Relaxed structures: KCN6O2

Films of KCN6O2 were cut with (010) or (110) faces. Each has the bulk's composition, and bare surfaces. The in-plane lattice was held at the bulk's, and all atoms relaxed.

The (010) surface of KCN6O2 (P-1), 12.1 Å film, relaxed in HSE06:
40
Lattice="5.1486 0.0183 0 -0.4947 8.5998 0 0 0 23.1395" pbc="T T F"
O 0.141 4.929 6.323
N 1.935 1.272 6.439
N 2.369 2.48 6.416
K 3.817 7.444 6.871
N 1.077 5.288 7.026
N 0.926 1.136 7.307
N 1.637 3.166 7.287
O 1.282 6.497 7.28
N 1.936 4.467 7.601
C 0.75 2.324 7.846
C 4.95 2.691 8.872
N 3.97 0.476 9.312
N 4.691 3.895 9.337
N 4.15 1.819 9.512
O 4.378 7.16 9.706
N 4.441 8.388 9.897
N 3.717 3.738 10.235
K 1.79 6.071 10.25
N 3.385 2.504 10.356
O 0.692 0.278 10.555
O 3.06 7.177 12.584
N 0.367 4.95 12.784
K 1.962 1.383 12.889
N 0.034 3.716 12.905
N 3.965 7.684 13.243
O 4.522 0.313 13.434
N 4.751 5.654 13.628
N 4.209 3.578 13.802
N -0.218 6.978 13.827
C 3.951 4.782 14.268
C 3.002 5.131 15.294
N 1.816 2.988 15.538
N 2.825 6.318 15.833
O 2.469 0.958 15.86
N 2.115 4.288 15.852
N 2.674 2.167 16.113
K 5.084 0.029 16.268
N 1.383 4.974 16.724
N 1.816 6.182 16.701
O 3.61 2.525 16.816

The (010) surface of KCN6O2 (P-1), 12.1 Å film, relaxed in PBEsol:
40
Lattice="5.127 0 0 -0.5226 8.5035 0 0 0 23.1395" pbc="T T F"
O 0.082 4.782 6.48
N 2.487 2.37 6.602
N 2.05 1.149 6.66
K 3.751 7.312 7.006
N 1.043 5.195 7.137
N 1.706 3.093 7.423
O 1.217 6.426 7.372
N 0.999 1.041 7.495
N 1.977 4.41 7.687
C 0.794 2.259 7.983
C 4.947 2.64 8.965
N 3.912 0.438 9.404
N 4.689 3.865 9.41
N 4.104 1.781 9.591
O 4.324 7.008 9.753
N 4.392 8.247 9.956
N 3.674 3.734 10.279
K 1.748 6.003 10.277
N 3.312 2.494 10.407
O 0.722 0.257 10.591
O 2.988 7.099 12.549
N 0.398 4.862 12.732
K 1.962 1.353 12.862
N 0.036 3.622 12.86
N 3.922 7.613 13.183
O 4.513 0.348 13.386
N 4.733 5.576 13.548
N 4.148 3.492 13.729
N -0.203 6.918 13.736
C 3.89 4.716 14.174
C 2.916 5.097 15.157
N 1.733 2.946 15.453
N 2.711 6.315 15.645
N 2.004 4.263 15.716
O 2.493 0.931 15.768
N 2.667 2.161 16.002
K 5.085 0.045 16.134
N 1.223 4.986 16.537
N 1.659 6.207 16.479
O 3.628 2.574 16.659

The (010) surface of KCN6O2 (P-1), 12.1 Å film, relaxed in r2SCAN:
40
Lattice="5.1477 -0.0185 0 -0.5554 8.4347 0 0 0 23.1395" pbc="T T F"
O 0.084 4.682 6.511
N 2.524 2.316 6.682
N 2.096 1.097 6.751
K 3.736 7.185 7.005
N 1.035 5.125 7.159
O 1.182 6.362 7.369
N 1.734 3.042 7.49
N 1.036 0.993 7.58
N 1.986 4.375 7.725
C 0.824 2.212 8.05
C -0.171 2.601 9.009
N 3.917 0.382 9.431
N 4.716 3.807 9.44
N 4.119 1.731 9.617
O 4.3 6.887 9.761
N 4.366 8.121 9.974
N 3.677 3.686 10.285
K 1.718 5.978 10.284
N 3.309 2.452 10.409
O 0.709 0.21 10.61
O 2.989 7.072 12.529
N 0.39 4.83 12.73
K 1.98 1.304 12.856
N 0.021 3.596 12.854
N 3.925 7.576 13.166
O 4.547 0.376 13.379
N 4.728 5.532 13.522
N 4.13 3.457 13.7
N -0.219 6.899 13.709
C 3.869 4.681 14.13
C 2.874 5.07 15.09
N 1.712 2.906 15.415
N 1.965 4.239 15.649
N 2.662 6.289 15.559
O 2.517 0.92 15.771
N 2.663 2.156 15.98
K 5.11 0.078 16.135
N 1.603 6.185 16.389
N 1.175 4.966 16.457
O 3.614 2.6 16.628
